Relaxed structures: I4/mmm XeF2(211) on P3221 SiO2(10-11)

3 cells of XeF2(211) on 3 of SiO2(10-11), with [1-31] along [2-1-1-3]; the film is strained by +2.5% and −2.6% in the plane and +0.3% along its normal. The learned potential PET-MAD placed the film on the substrate, for up to three pairs of terminations. DFT then relaxed up to 6 Å on each side of the interface, with the rest of the substrate held and the rest of the film rigid, and the same atoms of each slab alone.

The interface (66 F, 108 O, 54 Si and 33 Xe atoms), relaxed in r2SCAN+rVV10:
261
Lattice="2.437 6.8404 0 -12.185 6.8404 0 0 0 53.76" pbc="T T F"
O -8.968 6.982 7.008
O -4.094 6.982 7.008
O 0.78 6.982 7.008
O -6.568 5.485 7.155
O -1.694 5.485 7.155
O -9.005 12.325 7.155
Si -7.606 6.693 7.619
Si -2.732 6.693 7.619
Si 2.142 6.693 7.619
O -3.172 3.316 7.74
O -10.483 10.157 7.74
O -5.609 10.157 7.74
Si -6.869 4.304 8.198
Si -1.995 4.304 8.198
Si -9.306 11.144 8.198
O -11.675 7.887 8.353
O -6.801 7.887 8.353
O -1.927 7.887 8.353
Si -4.204 2.579 8.746
Si 0.67 2.579 8.746
Si -6.641 9.419 8.746
O -5.615 3.442 8.763
O -0.741 3.442 8.763
O -8.052 10.282 8.763
O -7.765 5.482 9.197
O -2.891 5.482 9.197
O -10.202 12.323 9.197
O -3.419 2.608 10.195
O -10.73 9.449 10.195
O -5.856 9.449 10.195
Si -8.576 5.924 10.587
Si -3.702 5.924 10.587
Si 1.172 5.924 10.587
O -8.772 7.538 10.566
O -3.898 7.538 10.566
O 0.976 7.538 10.566
O -5.158 5.261 10.789
O -0.284 5.261 10.789
O -7.595 12.101 10.789
Si -2.355 1.904 11.206
Si -9.666 8.745 11.206
Si -4.792 8.745 11.206
O -1.33 3.045 11.784
O -7.618 5.372 11.763
O -2.744 5.372 11.763
O -8.641 9.886 11.784
O -3.767 9.886 11.784
O -10.055 12.213 11.763
Si -6.179 4.657 11.911
Si -1.305 4.657 11.911
Si -8.616 11.497 11.911
O -10.51 8.105 12.421
O -5.636 8.105 12.421
O -0.762 8.105 12.421
O -5.636 5.041 13.379
O -0.762 5.041 13.379
O -8.073 11.881 13.379
Si -11.053 8.488 13.889
Si -6.179 8.488 13.889
Si -1.305 8.488 13.889
O -3.767 3.26 14.016
O 1.107 3.26 14.016
O -6.204 10.1 14.016
O -0.345 1.033 14.084
O -7.656 7.874 14.084
O -2.782 7.874 14.084
Si -4.701 4.455 14.561
Si 0.173 4.455 14.561
Si -7.138 11.295 14.561
O -10.093 7.877 15.037
O -5.219 7.877 15.037
O -0.345 7.877 15.037
O -8.641 5.65 15.106
O -3.767 5.65 15.106
O 1.107 5.65 15.106
Si -8.616 7.262 15.232
Si -3.742 7.262 15.232
Si 1.132 7.262 15.232
O -5.636 3.869 15.742
O -0.762 3.869 15.742
O -8.073 10.709 15.742
O -0.762 0.805 16.701
O -8.073 7.645 16.701
O -3.199 7.645 16.701
Si -6.179 4.253 17.211
Si -1.305 4.253 17.211
Si -8.616 11.093 17.211
O -6.204 5.864 17.337
O -1.33 5.864 17.337
O -8.641 12.705 17.337
O -2.782 3.638 17.406
O -10.093 10.478 17.406
O -5.219 10.478 17.406
Si -12.012 7.059 17.882
Si -7.138 7.059 17.882
Si -2.264 7.059 17.882
O -5.219 3.641 18.359
O -0.345 3.641 18.359
O -11.078 8.255 18.427
O -6.204 8.255 18.427
O -1.33 8.255 18.427
O -7.656 10.481 18.359
Si -3.742 3.026 18.554
Si -11.053 9.866 18.554
Si -6.179 9.866 18.554
O -8.073 6.474 19.064
O -3.199 6.474 19.064
O 1.675 6.474 19.064
O -3.199 3.41 20.022
O -10.51 10.25 20.022
O -5.636 10.25 20.022
Si -3.718 6.877 20.534
Si 1.161 6.868 20.543
Si -8.592 6.841 20.553
O -3.698 8.493 20.585
O -1.314 1.64 20.673
O -0.314 6.249 20.712
O -8.665 8.454 20.666
O -10.054 6.208 20.821
O -5.188 6.285 20.78
Si -2.252 2.843 21.205
Si -9.6 9.645 21.214
Si -4.639 9.669 21.153
O -6.156 4.029 21.68
O -1.295 4.034 21.728
O -7.61 6.266 21.687
O -2.741 6.277 21.667
O 2.121 6.262 21.703
O -8.675 10.837 21.771
Si -6.143 5.63 21.919
Si -1.282 5.646 21.854
Si -8.609 12.441 21.945
O -5.552 9.013 22.32
O -3.162 2.3 22.421
O -10.549 9.059 22.396
O -0.706 6.041 23.313
O -5.681 5.934 23.413
O -8.127 12.74 23.469
Si -6.105 9.516 23.741
O -6.032 11.132 23.741
Si -3.684 2.795 23.872
Si -11.05 9.403 23.89
O 1.078 4.183 24.025
O -3.596 4.388 23.994
O -7.626 9.034 23.982
O -0.299 1.861 24.142
O -2.778 9.194 24.071
Si -9.379 5.415 24.476
Si 0.12 5.38 24.519
Si -4.636 5.534 24.614
O -3.597 6.817 24.65
O -8.452 6.69 24.815
O -5.225 8.9 24.948
O -2.787 2.048 25.013
O -10.027 8.826 25
Si -8.519 8.265 25.072
Si -3.713 8.347 25.059
Si -1.363 1.35 25.24
O 0.93 6.571 25.248
O -0.87 4.539 25.539
O -7.512 11.63 25.869
O -5.249 5.205 26.012
F -7.992 8.539 26.538
F -3.259 8.518 26.564
F -0.851 1.714 26.69
Xe -2.127 5.327 26.873
Xe -5.998 11.031 27.24
F 0.698 4.676 27.746
Xe -9.675 12.221 28.229
F -3.342 6.249 28.6
F -4.665 10.408 28.626
F -10.289 6.016 28.736
Xe -5.441 6.224 28.967
F -3.132 3.448 29.45
F -7.364 6.26 29.444
F -11.392 8.296 29.571
Xe -9.416 8.608 29.827
F -7.454 8.974 30.04
Xe -1.24 3.73 30.063
F 0.667 4.073 30.605
F -4.655 8.813 31.169
F -8.626 11.349 31.183
F -0.532 6.674 31.267
Xe -2.744 9.172 31.646
Xe -6.664 11.542 31.631
Xe 1.393 6.938 31.8
F -7.162 4.9 32.112
F -3.261 2.643 32.196
F -11.306 7.23 32.298
F -0.365 3.02 33.028
F -4.427 5.3 33.028
F -8.489 7.581 33.028
Xe -2.483 5.519 33.543
Xe -6.545 7.799 33.543
Xe -10.607 10.079 33.543
F -0.538 5.74 34.058
F -4.599 8.02 34.058
F -8.661 10.301 34.058
F -1.798 8.434 34.813
F -5.86 10.714 34.813
F -9.922 12.994 34.813
Xe -2.292 1.812 35.328
Xe -6.353 4.092 35.328
Xe -10.415 6.372 35.328
F -0.346 2.034 35.843
F -4.408 4.314 35.843
F -8.47 6.594 35.843
F -1.607 4.727 36.598
F -5.668 7.008 36.598
F -9.73 9.288 36.598
Xe 0.337 4.946 37.113
Xe -3.725 7.226 37.113
Xe -7.786 9.506 37.113
F -1.779 7.447 37.628
F -5.841 9.728 37.628
F -9.902 12.008 37.628
F -1.415 1.021 38.383
F -5.477 3.301 38.383
F -9.538 5.581 38.383
Xe -3.533 3.519 38.898
Xe -7.595 5.799 38.898
Xe -11.656 8.079 38.898
F -1.588 3.741 39.413
F -5.649 6.021 39.413
F -9.711 8.301 39.413
F 1.214 4.155 40.168
F -2.848 6.435 40.168
F -6.91 8.715 40.168
Xe -0.904 6.653 40.683
Xe -4.966 8.933 40.683
Xe -9.028 11.213 40.683
F 1.041 6.875 41.198
F -3.021 9.155 41.198
F -7.082 11.435 41.198
F -2.695 2.707 41.994
F -6.756 4.988 41.994
F -10.818 7.268 41.994
Xe -0.749 2.961 42.509
Xe -4.811 5.241 42.509
Xe -8.872 7.521 42.509
F -2.873 5.499 43.052
F -6.935 7.779 43.052
F -10.996 10.059 43.052
F -0.121 5.886 43.824
F -4.183 8.167 43.824
F -8.245 10.447 43.824
Xe 1.82 6.139 44.367
Xe -2.241 8.419 44.367
Xe -6.303 10.699 44.367
F -2.75 1.819 44.941
F -6.811 4.099 44.941
F -10.873 6.379 44.941
F 0.095 2.185 45.649
F -3.967 4.465 45.649
F -8.028 6.746 45.649
Xe -2.019 4.666 46.165
Xe -6.08 6.946 46.165
Xe -10.142 9.226 46.165
F -0.087 4.886 46.739
F -4.149 7.166 46.739
F -8.21 9.446 46.739

The strained slab of I4/mmm XeF2(211) alone (66 F and 33 Xe atoms), relaxed in r2SCAN+rVV10:
99
Lattice="2.437 6.8404 0 -12.185 6.8404 0 0 0 33.6" pbc="T T F"
F 0.702 4.936 7.225
F -3.361 7.209 7.218
F -7.414 9.488 7.231
Xe -1.442 7.454 7.751
Xe -5.494 9.732 7.764
Xe -9.561 12.021 7.761
F 0.489 7.681 8.263
F -3.565 9.959 8.274
F -7.629 12.244 8.268
F -3.146 3.465 9.054
F -7.199 5.746 9.06
F -11.263 8.028 9.061
Xe -1.22 3.714 9.573
Xe -5.274 5.997 9.577
Xe -9.336 8.277 9.578
F 0.708 3.982 10.088
F -3.348 6.264 10.093
F -7.408 8.542 10.092
F -0.556 6.639 10.87
F -4.626 8.93 10.878
F -8.681 11.193 10.874
Xe 1.369 6.896 11.396
Xe -2.7 9.186 11.403
Xe -6.754 11.449 11.396
F -3.211 2.602 11.928
F -7.263 4.865 11.92
F -11.328 7.153 11.919
F -0.406 2.995 12.713
F -4.468 5.275 12.713
F -8.529 7.555 12.713
Xe -2.524 5.493 13.228
Xe -6.586 7.773 13.228
Xe -10.647 10.053 13.228
F -0.578 5.715 13.743
F -4.64 7.995 13.743
F -8.702 10.275 13.743
F -1.839 8.409 14.498
F -5.901 10.689 14.498
F -9.962 12.969 14.498
Xe -2.332 1.787 15.013
Xe -6.394 4.067 15.013
Xe -10.456 6.347 15.013
F -0.387 2.008 15.528
F -4.449 4.288 15.528
F -8.51 6.568 15.528
F -1.647 4.702 16.283
F -5.709 6.982 16.283
F -9.771 9.262 16.283
Xe 0.296 4.92 16.798
Xe -3.765 7.2 16.798
Xe -7.827 9.481 16.798
F -1.82 7.422 17.313
F -5.882 9.702 17.313
F -9.943 11.982 17.313
F -1.456 0.995 18.068
F -5.517 3.275 18.068
F -9.579 5.556 18.068
Xe -3.574 3.494 18.583
Xe -7.635 5.774 18.583
Xe -11.697 8.054 18.583
F -1.628 3.715 19.098
F -5.69 5.995 19.098
F -9.752 8.276 19.098
F 1.173 4.129 19.853
F -2.889 6.409 19.853
F -6.95 8.689 19.853
Xe -0.945 6.627 20.367
Xe -5.007 8.908 20.367
Xe -9.068 11.188 20.367
F 1 6.849 20.883
F -3.061 9.129 20.883
F -7.123 11.409 20.883
F -2.735 2.682 21.679
F -6.797 4.962 21.679
F -10.859 7.242 21.679
Xe -0.79 2.936 22.194
Xe -4.851 5.216 22.194
Xe -8.913 7.496 22.194
F -2.914 5.474 22.737
F -6.975 7.754 22.737
F -11.037 10.034 22.737
F -0.162 5.861 23.509
F -4.224 8.141 23.509
F -8.285 10.421 23.509
Xe 1.78 6.113 24.052
Xe -2.282 8.393 24.052
Xe -6.344 10.673 24.052
F -2.79 1.794 24.626
F -6.852 4.074 24.626
F -10.914 6.354 24.626
F 0.054 2.16 25.334
F -4.007 4.44 25.334
F -8.069 6.72 25.334
Xe -2.059 4.641 25.85
Xe -6.121 6.921 25.85
Xe -10.183 9.201 25.85
F -0.128 4.86 26.424
F -4.189 7.14 26.424
F -8.251 9.421 26.424

The interface (66 F, 108 O, 54 Si and 33 Xe atoms), relaxed in r2SCAN+rVV10:
261
Lattice="2.437 6.8404 0 -12.185 6.8404 0 0 0 53.76" pbc="T T F"
O -0.618 2.595 6.505
O -7.929 9.435 6.505
O -3.055 9.435 6.505
Si -1.241 3.105 7.798
Si -8.552 9.945 7.798
Si -3.678 9.945 7.798
O -6.097 4.836 7.998
O -1.223 4.836 7.998
O -8.534 11.677 7.998
O -2.802 2.795 8.186
O -10.113 9.635 8.186
O -5.239 9.635 8.186
Si -6.719 5.871 8.96
Si -1.845 5.871 8.96
Si -9.156 12.712 8.96
O -11.034 7.322 9.056
O -6.16 7.322 9.056
O -1.286 7.322 9.056
Si -3.779 2.146 9.247
O -0.416 2.668 9.194
Si -11.091 8.986 9.247
Si -6.216 8.986 9.247
O -7.727 9.509 9.194
O -2.853 9.509 9.194
O -8.015 5.514 9.803
O -3.141 5.514 9.803
O 1.733 5.514 9.803
O -3.243 2.411 10.755
O -10.554 9.251 10.755
O -5.68 9.251 10.755
Si -8.625 5.906 11.277
Si -3.751 5.906 11.277
Si 1.123 5.906 11.277
O -5.261 5.304 11.372
O -0.387 5.304 11.372
O -8.641 7.499 11.38
O -3.767 7.499 11.38
O 1.107 7.499 11.38
O -7.698 12.145 11.372
Si -2.279 1.862 11.906
Si -9.59 8.702 11.906
Si -4.716 8.702 11.906
O -7.673 5.252 12.392
O -2.799 5.252 12.392
O -10.11 12.092 12.392
O -1.33 3.045 12.451
O -8.641 9.886 12.451
O -3.767 9.886 12.451
Si -6.179 4.657 12.578
Si -1.305 4.657 12.578
Si -8.616 11.497 12.578
O -10.51 8.105 13.088
O -5.636 8.105 13.088
O -0.762 8.105 13.088
O -5.636 5.041 14.046
O -0.762 5.041 14.046
O -8.073 11.881 14.046
Si -11.053 8.488 14.556
Si -6.179 8.488 14.556
Si -1.305 8.488 14.556
O -3.767 3.26 14.683
O 1.107 3.26 14.683
O -6.204 10.1 14.683
O -0.345 1.033 14.751
O -7.656 7.874 14.751
O -2.782 7.874 14.751
Si -4.701 4.455 15.228
Si 0.173 4.455 15.228
Si -7.138 11.295 15.228
O -10.093 7.877 15.705
O -5.219 7.877 15.705
O -0.345 7.877 15.705
O -8.641 5.65 15.773
O -3.767 5.65 15.773
O 1.107 5.65 15.773
Si -8.616 7.262 15.9
Si -3.742 7.262 15.9
Si 1.132 7.262 15.9
O -5.636 3.869 16.41
O -0.762 3.869 16.41
O -8.073 10.709 16.41
O -0.762 0.805 17.368
O -8.073 7.645 17.368
O -3.199 7.645 17.368
Si -6.179 4.253 17.878
Si -1.305 4.253 17.878
Si -8.616 11.093 17.878
O -6.204 5.864 18.004
O -1.33 5.864 18.004
O -8.641 12.705 18.004
O -2.782 3.638 18.073
O -10.093 10.478 18.073
O -5.219 10.478 18.073
Si -12.012 7.059 18.549
Si -7.138 7.059 18.549
Si -2.264 7.059 18.549
O -5.219 3.641 19.026
O -0.345 3.641 19.026
O -7.656 10.481 19.026
O -11.078 8.255 19.094
O -6.204 8.255 19.094
O -1.33 8.255 19.094
Si -3.742 3.026 19.221
Si -11.053 9.866 19.221
Si -6.179 9.866 19.221
O -8.073 6.474 19.731
O -3.199 6.474 19.731
O 1.675 6.474 19.731
O -3.199 3.41 20.689
O -10.51 10.25 20.689
O -5.636 10.25 20.689
Si -8.616 6.872 21.199
Si -3.739 6.857 21.205
Si 1.147 6.88 21.199
O -1.296 1.654 21.308
O -0.342 6.282 21.35
O -8.626 8.485 21.327
O -3.785 8.468 21.335
O -5.214 6.233 21.396
O -10.099 6.272 21.392
Si -2.237 2.843 21.865
Si -9.562 9.683 21.865
Si -4.716 9.665 21.885
O -7.66 6.247 22.342
O -2.765 6.257 22.348
O -6.212 4.018 22.42
O -1.301 4.048 22.387
O 2.097 6.258 22.356
O -8.622 10.877 22.401
Si -6.185 5.63 22.541
Si -1.276 5.66 22.512
Si -8.604 12.489 22.55
O -10.528 9.128 23.029
O -3.15 2.257 23.056
O -5.658 9.102 23.073
O -0.667 6.073 23.945
O -10.476 6.02 24.013
O -5.655 6.022 24.011
Si -3.713 2.603 24.528
Si -11.031 9.519 24.507
Si -6.122 9.497 24.57
O -0.344 2.14 24.732
O -3.806 4.215 24.655
O 1.2 4.296 24.682
O -2.727 8.765 24.679
O -6.138 11.111 24.68
O -7.584 8.903 24.87
Si 0.275 5.537 25.14
Si -4.716 5.428 25.18
Si -9.516 5.475 25.197
O -10.084 8.811 25.591
O -2.758 2.027 25.685
O -3.78 6.594 25.743
O 1.168 6.72 25.743
O -5.114 8.887 25.668
O -8.601 6.657 25.767
Si -1.241 1.502 25.931
Si -3.665 8.207 25.878
Si -8.608 8.269 25.954
F -0.733 5.007 26.246
F -5.656 4.911 26.337
F -8.01 11.762 26.346
O -0.761 1.885 27.408
O -3.114 8.558 27.352
O -8.352 8.675 27.487
Xe 0.753 3.101 28.204
Xe -1.879 7.189 28.318
Xe -6.612 9.061 28.546
F -9.961 11.023 29.014
F -0.624 5.868 29.206
F -8.157 5.197 29.537
F -4.923 9.393 29.578
F -4.199 3.038 29.828
F -0.069 0.441 30.021
Xe -6.267 5.375 30.216
Xe -2.308 3.165 30.505
Xe -10.332 7.4 30.563
F -4.37 5.626 30.84
F -8.383 7.601 31.036
F -0.404 3.282 31.132
F -1.603 5.972 31.846
F -9.691 10.27 31.841
F -5.664 8.086 31.877
Xe 0.353 6.148 32.293
Xe -3.724 8.429 32.286
Xe -7.762 10.623 32.255
F -5.818 10.995 32.633
F -1.778 8.757 32.71
F -9.882 13.174 32.772
F -1.41 2.207 33.597
F -5.472 4.487 33.597
F -9.534 6.767 33.597
Xe 0.533 2.425 34.112
Xe -3.528 4.706 34.112
Xe -7.59 6.986 34.112
F -1.583 4.927 34.627
F -5.645 7.207 34.627
F -9.706 9.487 34.627
F 1.218 5.341 35.382
F -2.843 7.621 35.382
F -6.905 9.901 35.382
Xe -0.9 7.839 35.897
Xe -4.961 10.119 35.897
Xe -9.023 12.399 35.897
F -1.391 1.22 36.412
F -5.453 3.501 36.412
F -9.514 5.781 36.412
F -2.652 3.914 37.167
F -6.713 6.194 37.167
F -10.775 8.475 37.167
Xe -0.708 4.133 37.682
Xe -4.77 6.413 37.682
Xe -8.831 8.693 37.682
F 1.238 4.354 38.197
F -2.824 6.634 38.197
F -6.886 8.914 38.197
F -0.023 7.048 38.952
F -4.085 9.328 38.952
F -8.146 11.608 38.952
Xe -0.516 0.426 39.467
Xe -4.578 2.706 39.467
Xe -8.64 4.986 39.467
F -2.633 2.928 39.982
F -6.694 5.208 39.982
F -10.756 7.488 39.982
F 0.169 3.341 40.737
F -3.893 5.621 40.737
F -7.955 7.902 40.737
Xe -1.949 5.84 41.252
Xe -6.011 8.12 41.252
Xe -10.073 10.4 41.252
F -0.004 6.061 41.767
F -4.066 8.341 41.767
F -8.127 10.622 41.767
F -1.303 8.735 42.563
F -5.364 11.015 42.563
F -9.426 13.295 42.563
Xe -1.794 2.148 43.078
Xe -5.856 4.428 43.078
Xe -9.918 6.708 43.078
F 0.144 2.406 43.621
F -3.918 4.686 43.621
F -7.98 6.966 43.621
F -1.166 5.073 44.393
F -5.228 7.353 44.393
F -9.29 9.633 44.393
Xe 0.775 5.325 44.936
Xe -3.286 7.606 44.936
Xe -7.348 9.886 44.936
F -1.357 7.846 45.51
F -5.419 10.126 45.51
F -9.481 12.406 45.51
F -0.95 1.372 46.218
F -5.012 3.652 46.218
F -9.073 5.932 46.218
Xe -3.064 3.853 46.734
Xe -7.126 6.133 46.734
Xe -11.187 8.413 46.734
F -1.132 4.073 47.308
F -5.194 6.353 47.308
F -9.255 8.633 47.308
